Relaxed structures: amorphous SiO2/HfO2 with an oxide layer of 50% Ac and 50% Ce

Each slab has the added oxide between SiO2 below and HfO2 above. Learned potentials melted, quenched and relaxed it. DFT then relaxed only its middle, for up to 12 steps.

A slab (Ac4Ce4Hf24O110Si24), relaxed in r2SCAN:
166
Lattice="10.5 0 0 0 10.5 0 0 0 30" pbc="T T F"
O 0.204 5.249 5.375
O 2.096 7.242 5.509
O 9.776 2.42 5.63
O 10 7.893 5.731
O 7.37 8.236 5.714
O 7.091 1.838 5.776
O 4.869 7.239 5.845
O 8.949 10.359 5.839
Si 0.604 6.722 5.996
Si 10.411 3.842 6.212
Si 8.625 1.405 6.262
Si 8.78 8.806 6.312
O 4.255 3.054 6.381
Si 3.409 7.758 6.354
O 3.461 9.398 6.378
Si 6.324 7.329 6.566
Si 5.748 2.313 6.663
O 1.421 3.504 6.795
O 7.015 5.874 6.756
O 9.135 4.276 7.125
O 5.224 0.851 7.185
Si 2.862 2.906 7.302
Si 3.783 0.12 7.409
O 2.651 1.291 7.372
O 6.499 3.457 7.535
Si 7.624 4.631 7.579
O 0.657 6.54 7.613
O 3.221 7.095 7.832
O 8.755 1.414 7.905
O 6.136 8.044 8.03
O 8.639 8.682 7.961
Si 1.826 6.92 8.655
O 3.176 3.6 8.761
Si 7.291 8.768 8.92
O 3.758 9.966 8.87
O 7.843 4.937 9.143
O 7.026 10.352 9.168
Si 8.241 0.967 9.354
O 1.676 8.315 9.442
O 1.89 5.702 9.702
Si 3.029 4.602 9.999
Si 2.647 9.486 10.023
O 9.434 0.229 10.118
O 7.957 2.38 10.166
O 7.542 7.936 10.246
O 1.606 0.18 10.335
O 4.424 5.384 10.264
Si 7.867 3.997 10.441
Si 0.193 0.237 11.13
O 2.67 3.718 11.289
O 6.534 4.237 11.283
O 9.091 4.446 11.451
O 3.247 9.019 11.496
Si 5.368 5.315 11.581
Si 7.178 7.776 11.819
O 0.209 1.627 11.95
O 5.899 6.774 11.943
O 10.391 9.422 12.079
O 8.439 6.936 12.442
O 6.825 9.19 12.44
Si 3.359 3.615 12.761
O 4.567 4.689 12.825
Si 9.119 5.516 12.767
O 7.144 1.616 12.914
O 2.483 6.895 12.995
Si 2.939 8.46 13.048
Ce 8.988 2.329 13.066
O 3.712 2.11 13.159
O 0.16 5.72 13.191
Ce 5.568 0.219 13.444
Si 0.066 9.41 13.713
O 2.207 4.224 13.794
O 1.734 9.341 13.806
O 8.333 4.653 13.876
Si 1.628 5.809 13.914
O 4.213 8.802 13.973
O 10.175 0.412 14.189
O 9.82 8.462 14.783
Ac 1.903 1.577 14.873
O 6.517 10.205 15.078
O 8.998 2.444 15.185
O 1.685 6.205 15.441
O 5.453 3.551 15.549
O 4.109 0.722 15.705
Ce 7.639 3.892 16.016
Ac 8.812 0.241 16.313
O 9.663 5.249 16.532
Ac 4.805 8.982 16.526
Ce 8.981 7.086 16.601
O 0.657 1.249 16.736
Hf 4.802 2.304 16.786
O 7.067 5.691 16.917
O 6.877 1.837 17.01
O 7.407 8.648 17.024
O 2.854 2.81 17.234
Ac 1.7 5.285 17.685
O 3.057 7.45 18.279
O 0.255 7.343 18.386
O 2.867 10.37 18.444
Hf 1.499 1.627 18.526
O 0.441 3.382 18.63
O 5.431 3.392 18.6
O 8.06 3.616 18.609
O 5.543 10.466 18.576
O 5.683 7.158 18.739
O 0.285 10.328 18.716
O 8.102 0.119 18.783
O 8.216 7.024 18.805
Hf 6.989 5.381 19.033
Hf 1.691 8.792 19.028
Hf 6.998 1.853 19.088
Hf 7.065 8.801 19.125
O 3.25 5.203 19.791
O 3.178 1.904 19.954
Hf 4.238 0.048 20.137
Hf 4.223 7.027 20.083
Hf 9.679 3.602 20.172
Hf 9.708 6.985 20.235
Hf 9.568 0.097 20.278
Hf 4.261 3.559 20.255
O 8.48 1.898 20.472
O 8.435 5.273 20.462
O 3.16 8.783 20.475
O 8.509 8.791 20.511
O 0.501 1.699 20.591
O 0.44 5.337 20.618
O 5.677 5.263 20.625
O 5.671 1.743 20.658
O 0.521 8.683 20.701
O 5.691 8.88 20.659
O 4.566 0.033 22.314
O 9.817 0.034 22.313
O 4.566 3.533 22.316
O 9.816 3.532 22.31
O 4.566 7.032 22.312
O 9.815 7.038 22.312
O 1.845 0.037 22.507
O 7.095 0.03 22.513
O 1.845 3.536 22.509
O 7.093 3.529 22.509
O 1.844 7.038 22.505
O 7.094 7.034 22.511
Hf 0.731 1.786 22.796
Hf 5.979 1.78 22.799
Hf 0.73 5.287 22.793
Hf 5.98 5.281 22.798
Hf 0.727 8.787 22.794
Hf 5.979 8.782 22.799
Hf 3.314 0.034 23.899
Hf 8.567 0.032 23.901
Hf 3.316 3.534 23.9
Hf 8.567 3.531 23.896
Hf 3.314 7.035 23.896
Hf 8.566 7.034 23.899
O 2.169 1.786 24.325
O 4.611 1.782 24.273
O 7.42 1.783 24.326
O 9.862 1.785 24.269
O 2.17 5.287 24.32
O 4.612 5.286 24.272
O 7.422 5.281 24.321
O 9.863 5.286 24.266
O 2.163 8.786 24.323
O 4.605 8.782 24.266
O 7.415 8.783 24.331
O 9.858 8.787 24.268

A slab (Ac4Ce4Hf24O110Si24), relaxed in r2SCAN:
166
Lattice="10.5 0 0 0 10.5 0 0 0 30" pbc="T T F"
O 7.592 0.254 5.478
O 5.003 0.852 5.469
O 8.409 8.034 5.484
O 10.147 10.115 5.704
O 2.281 0.068 5.755
O 4.732 4.597 5.918
O 7.334 5.437 5.856
O 6.743 2.852 6.024
Si 8.635 9.6 6.006
Si 6.46 1.243 6.139
O 3.147 2.494 6.222
O 2.041 4.934 6.192
Si 3.574 0.929 6.267
O 9.927 5.965 6.289
Si 8.407 6.592 6.314
Si 6.264 4.363 6.474
Si 3.355 4.049 6.607
Si 0.918 10.482 6.653
Si 0.693 5.272 7.06
O 0.814 1.424 7.375
O 8.428 9.501 7.615
O 3.861 0.274 7.743
O 6.341 0.931 7.731
O 0.218 3.897 7.724
O 7.872 6.981 7.806
O 5.873 8.886 7.922
O 0.94 9.397 7.857
O 6.105 4.55 8.105
O 3.555 4.084 8.232
O 1.153 6.205 8.287
Si 7.405 8.448 8.311
Si 5.293 10.36 8.383
Si 0.314 2.493 8.466
O 9.287 2.164 8.859
Si 4.897 4.13 9.146
Si 1.157 9.393 9.434
O 2.714 9.652 9.701
O 1.274 2.419 9.803
O 4.971 2.678 9.88
Si 1.069 6.435 9.893
O 7.527 8.389 9.898
O 5.2 10.26 9.992
O 0.775 7.999 10.074
O 0.349 0.036 10.223
Si 8.529 2.012 10.316
O 4.811 5.23 10.343
O 7.676 0.724 10.554
O 10.3 5.821 10.739
O 2.371 5.973 10.72
Si 3.793 10.048 10.78
Si 0.727 1.42 10.983
O 7.669 3.292 10.956
Si 4.309 2.455 11.35
O 3.555 1.03 11.422
O 9.787 2.052 11.425
Si 3.624 5.276 11.494
O 3.302 3.655 11.718
Ac 6.977 9.405 11.829
O 3.922 8.97 11.926
Si 10.136 6.155 12.309
O 5.543 2.367 12.425
Si 7.071 2.972 12.427
O 1.306 1.13 12.451
O 8.554 6.19 12.773
O 4.025 5.893 12.906
O 0.174 7.585 12.853
O 0.425 4.979 13.109
O 7.885 1.913 13.34
O 9.022 9.671 13.278
O 6.896 4.293 13.38
Ce 10.089 1.244 13.84
Ce 3.24 9.764 13.918
O 5.305 10.01 13.882
Si 7.898 5.397 14.022
Si 10.091 8.655 13.953
O 0.82 9.647 14.377
Si 0.303 4.527 14.662
O 3.374 1.294 14.829
O 0.712 2.993 14.916
O 9.114 4.623 14.856
Ac 6.067 1.347 15.133
O 7.064 6.174 15.15
Ac 4.27 5.907 15.283
O 9.578 7.95 15.334
O 3.086 8.067 15.287
O 1.173 5.479 15.656
O 9.224 1.286 15.786
O 7.149 9.897 15.967
Hf 2.761 1.718 16.661
Ce 7.537 8.201 16.729
O 5.895 3.673 16.773
O 3.178 3.82 16.837
Ac 1.176 8.22 16.816
O 1.386 0.216 16.855
O 4.615 0.841 17.031
O 5.462 7.297 17.017
Ce 7.93 4.445 17.137
Hf 10.064 1.086 17.506
O 9.866 4.663 17.464
Hf 1.307 4.499 17.559
O 1.056 2.459 17.9
O 8.082 6.496 18.146
O 9.37 9.72 18.083
O 8.641 2.333 18.296
O 1.874 6.263 18.315
Hf 4.899 3.69 18.569
O 3.508 9.244 18.609
O 3.463 2.109 18.718
O 4.287 5.593 18.816
O 6.173 9.33 18.787
Hf 4.914 0.355 18.913
Hf 4.953 7.666 18.895
O 6.795 4.323 19.196
O 5.976 1.968 19.493
O 0.798 8.452 19.535
O 1.348 4.154 19.737
O 0.993 0.536 20.044
Hf 9.62 9.41 20.017
Hf 2.082 2.297 20.14
Hf 7.839 2.474 20.113
Hf 2.691 5.66 20.115
Hf 7.783 5.998 20.139
Hf 2.346 9.413 20.227
O 6.153 6.976 20.261
O 3.643 0.533 20.647
O 8.813 0.696 20.629
O 3.7 3.918 20.632
O 3.428 7.577 20.591
O 8.952 7.63 20.649
O 8.802 4.153 20.703
O 2.387 2.336 22.292
O 7.635 2.34 22.303
O 2.384 5.84 22.297
O 7.631 5.842 22.309
O 2.382 9.331 22.292
O 7.63 9.335 22.305
O 4.916 2.335 22.493
O 10.163 2.337 22.497
O 4.914 5.836 22.49
O 10.16 5.837 22.497
O 4.911 9.333 22.498
O 10.159 9.333 22.501
Hf 3.802 0.584 22.776
Hf 9.05 0.585 22.787
Hf 3.8 4.085 22.775
Hf 9.048 4.086 22.79
Hf 3.797 7.584 22.778
Hf 9.044 7.585 22.792
Hf 1.14 2.333 23.881
Hf 6.385 2.334 23.887
Hf 1.135 5.834 23.883
Hf 6.38 5.834 23.89
Hf 1.139 9.331 23.882
Hf 6.384 9.333 23.89
O 2.433 0.582 24.246
O 2.433 4.081 24.249
O 5.238 0.586 24.309
O 7.68 0.587 24.258
O 10.493 0.585 24.31
O 5.237 4.087 24.307
O 7.68 4.082 24.264
O 10.492 4.087 24.311
O 2.433 7.587 24.256
O 5.237 7.581 24.309
O 7.68 7.589 24.27
O 10.491 7.582 24.314

A slab (Ac4Ce4Hf24O110Si24), relaxed in r2SCAN:
166
Lattice="10.5 0 0 0 10.5 0 0 0 30" pbc="T T F"
O 1.678 7.81 5.317
O 2.26 10.498 5.55
O 1.025 2.388 5.76
O 1.518 5.007 5.815
O 9.948 6.637 5.783
O 4.038 8.484 5.969
O 7.526 5.428 6.088
Si 1.042 6.544 6.099
Si 2.509 8.99 6.075
Si 2.102 1.363 6.425
O 3.497 2.172 6.415
O 5.747 3.474 6.49
Si 0.705 3.779 6.535
O 9.637 4.157 6.508
O 5.216 6.1 6.45
O 5.687 0.768 6.575
Si 9.001 5.64 6.637
Si 6.244 4.941 6.936
Si 4.978 2.168 7.03
Si 4.938 7.596 6.978
O 6.199 8.6 7.25
O 2.074 9.091 7.628
O 1.365 6.654 7.698
Si 6.011 10.142 7.717
O 1.629 1.094 7.974
O 0.963 3.523 8.137
O 8.922 6.267 8.129
O 4.189 7.248 8.346
O 7.383 0.137 8.384
O 9.574 1.588 8.433
O 6.573 4.87 8.543
Si 1.471 7.997 8.623
O 4.911 2.234 8.673
O 4.709 10.22 8.742
Si 0.591 2.062 8.777
O 10.448 8.305 9.05
Si 8.236 1.189 9.252
O 7.392 2.549 9.368
Si 9.243 7.224 9.397
Si 4.545 1.026 9.727
O 7.801 7.811 9.812
Si 6.956 3.992 9.865
Si 4.052 7.495 9.903
O 2.432 7.852 9.951
O 3.033 1.09 10.204
O 0.785 2.15 10.351
O 5.266 8.37 10.49
O 8.493 0.578 10.735
O 8.187 4.61 10.67
O 4.09 6.083 10.723
O 9.895 6.412 10.654
O 5.724 4.082 10.921
Ce 1.679 5.168 10.895
O 5.454 1.026 11.03
Si 6.764 7.969 11.063
Si 2.112 1.862 11.278
O 2.696 3.331 11.692
Si 9.252 5.24 11.702
Si 5.266 5.401 11.729
O 0.028 4.25 11.814
O 6.438 6.542 11.775
O 7.462 8.997 12.047
Si 8.127 0.002 12.249
O 1.779 6.403 12.311
O 1.836 0.906 12.504
Si 5.31 0.709 12.682
O 4.597 9.794 12.891
O 6.933 0.8 13.017
O 4.588 5.222 13.147
O 8.887 5.695 13.165
O 9.432 10.428 13.169
O 4.582 1.957 13.462
Ac 3.4 7.802 13.671
Ce 3.251 3.527 14.163
Ce 0.723 0.729 14.33
O 1.175 3.062 14.299
Ce 10.352 4.917 14.883
O 2.308 5.558 14.881
O 1.771 9.242 14.908
O 8.842 3.402 15.628
O 4.484 8.787 15.609
O 9.859 0.478 15.992
O 2.206 1.095 15.991
O 9.224 6.273 15.996
O 4.627 6.341 16.283
Ac 8.912 8.685 16.37
O 3.491 3.681 16.502
O 7.208 0.055 16.573
O 6.819 7.584 16.557
Hf 2.862 9.62 16.59
Hf 8.52 1.779 16.694
Ac 7.04 4.997 16.746
Si 5.237 7.81 16.695
O 4.469 0.653 16.941
O 0.801 4.974 16.9
Hf 2.751 5.682 16.901
O 6.558 2.344 17.214
O 2.318 7.683 17.233
Si 6.016 0.8 17.397
Hf 3.048 2.066 17.566
O 4.835 8.532 18.096
O 2.042 10.343 18.366
O 9.235 1.837 18.487
O 5.597 5.051 18.504
O 1.478 2.587 18.645
O 8.858 4.413 18.61
O 9.349 9.606 18.587
Hf 0.077 5.326 18.76
O 5.98 0.329 18.954
O 2.261 5.31 18.952
Hf 0.26 0.655 19.21
O 10.304 7.148 19.391
O 3.916 2.328 19.519
O 7.214 7.377 19.824
Ac 2.29 8.113 19.851
Hf 5.74 8.832 19.998
Hf 8.997 8.527 20.241
Hf 8.883 3.093 20.278
Hf 2.339 3.652 20.253
Hf 5.794 5.679 20.259
O 4.519 7.286 20.379
O 7.258 2.056 20.493
Hf 5.441 1.465 20.57
O 0.405 4.494 20.621
O 0.036 1.866 20.681
O 0.325 9.642 20.686
O 7.428 9.756 20.819
O 4.272 10.128 20.776
O 4.012 4.61 20.854
O 7.468 4.682 20.866
O 2.188 3.287 22.417
O 5.69 3.288 22.419
O 9.19 3.289 22.42
O 2.189 8.537 22.406
O 5.687 8.54 22.407
O 9.19 8.543 22.405
O 2.188 0.564 22.601
O 5.689 0.564 22.604
O 9.189 0.568 22.602
O 2.189 5.811 22.612
O 5.69 5.812 22.61
O 9.19 5.814 22.601
Hf 0.438 4.697 22.901
Hf 3.939 4.697 22.902
Hf 7.44 4.697 22.902
Hf 0.438 9.949 22.888
Hf 3.938 9.948 22.887
Hf 7.439 9.951 22.887
Hf 2.189 2.03 23.997
Hf 5.689 2.03 23.999
Hf 9.189 2.03 24
Hf 2.189 7.286 23.993
Hf 5.69 7.286 23.993
Hf 9.19 7.285 23.988
O 0.439 0.88 24.419
O 3.937 0.881 24.417
O 7.439 0.881 24.421
O 0.44 3.323 24.373
O 3.938 3.323 24.372
O 7.438 3.323 24.375
O 0.434 6.136 24.423
O 3.94 6.136 24.425
O 7.443 6.137 24.422
O 0.438 8.576 24.359
O 3.937 8.577 24.36
O 7.436 8.576 24.356

A slab (Ac4Ce4Hf24O110Si24), relaxed in r2SCAN:
166
Lattice="10.5 0 0 0 10.5 0 0 0 30" pbc="T T F"
O 0.426 2.668 5.322
O 3.056 2.138 5.444
O 5.72 2.302 5.387
O 8.345 2.953 5.475
O 6.562 4.777 5.953
Si 6.883 3.196 6.082
Si 4.426 1.811 6.235
Si 9.728 3.36 6.183
Si 1.737 2.535 6.278
O 10.031 4.957 6.308
O 4.343 6.039 6.277
O 3.531 8.483 6.356
O 1.696 6.511 6.456
O 4.562 0.267 6.612
Si 3.181 6.99 6.857
O 1.871 3.975 7.047
Si 5.746 5.693 7.002
Si 0.891 5.282 7.148
O 1.403 1.349 7.354
O 6.633 6.939 7.49
Si 4.098 9.515 7.478
O 4.299 2.592 7.658
O 6.863 2.815 7.677
O 9.836 2.84 7.737
O 9.449 0.381 8.212
Si 0.095 1.511 8.31
O 5.412 4.876 8.363
O 5.341 8.984 8.367
Si 5.512 3.273 8.477
O 3.284 7.019 8.492
O 7.892 8.933 8.539
O 2.936 9.624 8.63
O 0.522 5.616 8.686
Si 6.588 8.017 8.694
Si 8.273 10.337 9.175
O 6.944 0.763 9.455
Si 2.702 8.215 9.461
O 1.1 7.968 9.719
O 0.627 1.794 9.801
Si 0.197 6.619 9.891
O 9.105 6.842 10.022
O 5.561 3.045 10.088
O 6.585 7.365 10.18
O 3.557 8.055 10.824
O 8.612 10.337 10.801
O 7.345 4.946 10.85
Si 7.772 6.501 10.877
Si 7.337 0.883 11.086
Si 1.415 1.998 11.184
O 0.591 5.833 11.228
O 7.79 2.433 11.348
Si 6.624 3.567 11.253
O 2.777 1.141 11.365
O 2.006 3.545 11.371
O 6.078 0.558 12.067
Si 1.639 4.98 12.073
O 0.389 1.582 12.355
O 2.923 5.937 12.364
O 7.996 6.897 12.432
Si 3.322 7.555 12.357
O 5.723 3.547 12.598
Ce 4.218 1.922 12.723
O 2.022 8.469 12.796
O 8.661 0.411 13.4
O 0.859 4.565 13.417
O 4.484 7.798 13.437
Si 10.156 0.883 13.609
Si 8.269 6.411 13.955
Si 1.961 9.381 14.122
O 0.501 10.085 14.211
O 3.116 0.001 14.296
O 8.118 4.801 14.254
Ac 6.696 9.992 14.317
O 2.743 2.876 14.466
O 9.807 6.699 14.451
O 5.073 1.583 14.657
O 10.232 1.989 14.831
O 7.228 7.279 14.87
Ce 10.179 4.18 15.035
O 2.103 8.308 15.376
O 4.362 4.682 15.518
Si 2.9 4.022 15.626
Ac 6.594 3.262 15.735
Ac 4.351 7.093 15.785
O 7.451 1.048 15.967
Hf 3.333 1.249 15.986
O 1.776 5.206 16.043
Ce 0.287 7.484 16.302
O 9.134 8.772 16.45
O 5.956 8.833 16.576
O 9.066 3.442 16.768
O 2.769 3.018 16.912
Hf 7.561 7.461 16.924
O 1.891 0.24 16.968
Ac 9.51 0.792 17.038
O 9.206 6.074 17.047
O 6.338 5.831 17.168
O 4.765 0.877 17.28
O 3.984 6.328 18.425
O 0.972 8.287 18.39
Hf 5.863 10.132 18.408
Hf 9.171 4.507 18.533
O 0.478 3.303 18.598
O 7.192 3.48 18.565
O 7.279 8.513 18.614
O 7.674 0.707 18.848
Ce 2.261 4.841 18.767
O 3.974 9.146 18.757
Hf 2.056 10.025 18.811
O 4.218 3.749 18.867
Hf 5.8 5.056 18.984
O 0.205 0.462 19.322
O 0.147 5.779 19.252
O 7.857 5.817 19.462
O 2.54 1.151 19.911
O 5.495 1.045 19.997
Hf 7.3 2.172 20.12
Hf 0.63 2.159 20.215
Hf 0.589 7.469 20.239
Hf 3.989 7.608 20.153
Hf 4.068 2.366 20.309
Hf 7.385 7.561 20.342
O 2.351 6.333 20.396
O 9.188 3.125 20.495
O 5.601 6.361 20.457
O 2.221 3.519 20.722
O 9.272 8.33 20.719
O 2.17 8.848 20.698
O 5.75 8.835 20.729
O 5.822 3.547 20.788
O 0.491 2.3 22.389
O 3.993 2.301 22.386
O 7.5 2.298 22.389
O 7.496 7.547 22.381
O 0.49 7.552 22.378
O 3.992 7.553 22.379
O 0.489 4.826 22.581
O 3.99 4.825 22.582
O 7.493 4.825 22.581
O 0.49 10.079 22.573
O 3.994 10.079 22.575
O 7.494 10.075 22.57
Hf 2.238 3.711 22.871
Hf 5.741 3.713 22.873
Hf 9.241 3.708 22.876
Hf 2.24 8.964 22.859
Hf 5.742 8.962 22.862
Hf 9.242 8.958 22.858
Hf 0.49 1.044 23.968
Hf 3.993 1.047 23.968
Hf 7.494 1.041 23.968
Hf 0.489 6.3 23.965
Hf 3.989 6.301 23.965
Hf 7.492 6.298 23.967
O 2.243 2.338 24.343
O 5.74 2.339 24.342
O 2.238 7.592 24.331
O 5.737 7.593 24.337
O 9.241 7.59 24.337
O 9.242 2.335 24.351
O 9.239 5.149 24.398
O 2.238 5.151 24.395
O 5.741 5.153 24.395
O 2.241 10.397 24.387
O 5.746 10.397 24.391
O 9.24 10.392 24.388

A slab (Ac4Ce4Hf24O110Si24), relaxed in r2SCAN:
166
Lattice="10.5 0 0 0 10.5 0 0 0 30" pbc="T T F"
O 8.34 2.939 5.305
O 9.342 5.638 5.544
O 2.795 9.296 5.735
O 4.373 0.968 5.893
O 0.444 3.66 5.903
O 0.24 7.899 5.869
Si 9.357 4.074 5.991
O 2.63 5.498 6.01
O 7.881 7.636 6.266
O 5.598 9.187 6.315
O 5.832 3.13 6.434
Si 9.432 7.019 6.412
Si 4.148 9.952 6.441
O 2.979 3.093 6.51
Si 1.805 4.212 6.635
O 5.072 6.774 6.603
Si 1.552 8.604 6.608
Si 4.413 2.364 6.742
Si 7.42 2.819 6.713
Si 6.339 7.835 6.88
Si 3.541 6.37 7.058
O 8.438 3.956 7.389
O 2.469 7.542 7.473
O 0.802 9.751 7.472
O 7.462 1.465 7.647
O 9.897 6.681 7.952
O 3.784 10.035 8.033
O 1.189 4.68 8.092
O 4.423 2.023 8.33
O 3.766 5.393 8.333
O 6.7 7.83 8.457
Si 0.62 0.262 8.711
O 9.77 1.144 8.697
O 1.883 1.278 8.711
Si 3.447 0.871 8.895
Si 0.252 5.694 8.953
Si 8.202 1.289 9.101
O 5.772 4.133 9.537
Si 4.507 5.13 9.715
O 8.055 2.73 9.792
O 7.1 0.381 9.919
O 9.679 4.958 9.934
Si 6.517 7.362 9.98
O 1.254 6.343 10.076
O 5.206 6.478 10.192
O 4.258 0.577 10.316
O 0.644 10.205 10.255
Si 6.826 3.433 10.53
O 7.886 6.709 10.474
O 3.328 4.745 10.754
Si 5.781 0.785 10.87
O 6.158 8.559 10.968
Si 8.747 5.519 11.15
O 5.965 2.341 11.346
Si 2.218 5.885 11.308
O 7.614 4.373 11.587
Si 0.611 0.548 11.695
O 9.76 1.495 11.831
O 2.998 7.204 11.832
O 1.913 1.381 12.062
O 8.363 9.168 12.207
O 6.028 0.086 12.309
Si 6.755 9.144 12.323
O 9.477 5.865 12.502
O 1.772 5.173 12.713
O 0.358 9.888 12.861
Si 9.364 9.583 13.414
Ce 8.789 2.546 13.476
Ac 2.76 3.027 13.544
O 4.723 4.768 13.52
Ce 3.743 6.62 13.747
O 6.318 8.336 13.676
O 8.648 0.329 14.218
O -0.001 3.192 14.307
O 9.509 8.414 14.527
O 7.695 4.152 14.649
Ac 10.092 5.808 14.744
O 4.024 8.6 14.796
O 5.618 0.096 14.917
O 5.058 2.539 14.943
Si 5.572 8.996 15.002
O 1.875 6.684 15.216
Hf 5.774 4.349 15.302
O 3.165 0.935 15.842
Si 4.782 1.185 15.792
O 4.534 5.981 15.788
O 2.814 3.874 16.036
Ac 1.837 9.182 15.951
O 10.422 0.369 16.287
O 6.368 8.554 16.351
Ce 8.776 9.601 16.409
Hf 2.643 5.705 16.829
O 10.173 8.076 16.946
O 0.62 4.717 16.998
O 5.554 1.164 17.205
Ac 1.224 2.165 17.214
O 6.123 4.309 17.269
O 3.244 7.823 17.304
Ce 5.007 8.056 18.3
O 1.302 9.605 18.517
O 3.821 5.821 18.627
O 9 9.681 18.646
O 9.685 3.039 18.692
O 1.331 6.541 18.698
O 3.868 10.02 18.689
O 9.159 6.38 18.818
Hf 0.021 4.896 18.882
O 4.346 2.833 19.009
Hf 5.42 4.605 19.045
Hf 10.483 8.186 19.02
Hf 5.268 0.919 19.135
O 6.292 6.564 19.389
O 6.285 9.573 19.528
O 1.803 1.412 19.677
O 7.101 1.448 19.821
O 1.64 4.366 19.995
Hf 2.485 9.903 20.134
O 7.05 4.279 20.191
Hf 8.511 2.799 20.289
Hf 2.674 6.422 20.323
Hf 8.043 10.044 20.326
Hf 2.918 2.857 20.435
Hf 7.957 6.198 20.377
O 3.916 8.016 20.561
O 1.353 8.153 20.625
O 9.44 4.684 20.828
O 8.984 8.128 20.754
O 4.075 1.034 20.879
O 9.371 1.049 20.892
O 4.076 4.695 20.894
O 2.854 2.856 22.481
O 8.106 2.856 22.472
O 2.856 6.355 22.483
O 8.107 6.355 22.471
O 2.854 9.857 22.482
O 8.105 9.857 22.472
O 0.133 2.853 22.672
O 5.38 2.851 22.677
O 0.134 6.353 22.67
O 5.38 6.35 22.675
O 0.132 9.851 22.673
O 5.38 9.851 22.677
Hf 4.267 1.102 22.969
Hf 9.519 1.102 22.957
Hf 4.267 4.601 22.968
Hf 9.519 4.602 22.956
Hf 4.268 8.101 22.967
Hf 9.52 8.101 22.956
Hf 1.602 2.851 24.064
Hf 6.856 2.85 24.059
Hf 1.602 6.351 24.064
Hf 6.856 6.35 24.058
Hf 1.602 9.85 24.065
Hf 6.856 9.85 24.059
O 2.897 1.105 24.441
O 8.149 1.104 24.429
O 2.896 4.602 24.44
O 8.149 4.603 24.427
O 2.897 8.104 24.438
O 8.148 8.103 24.426
O 0.456 1.101 24.485
O 5.71 1.101 24.49
O 0.455 4.603 24.486
O 5.709 4.601 24.489
O 0.455 8.1 24.486
O 5.709 8.1 24.49
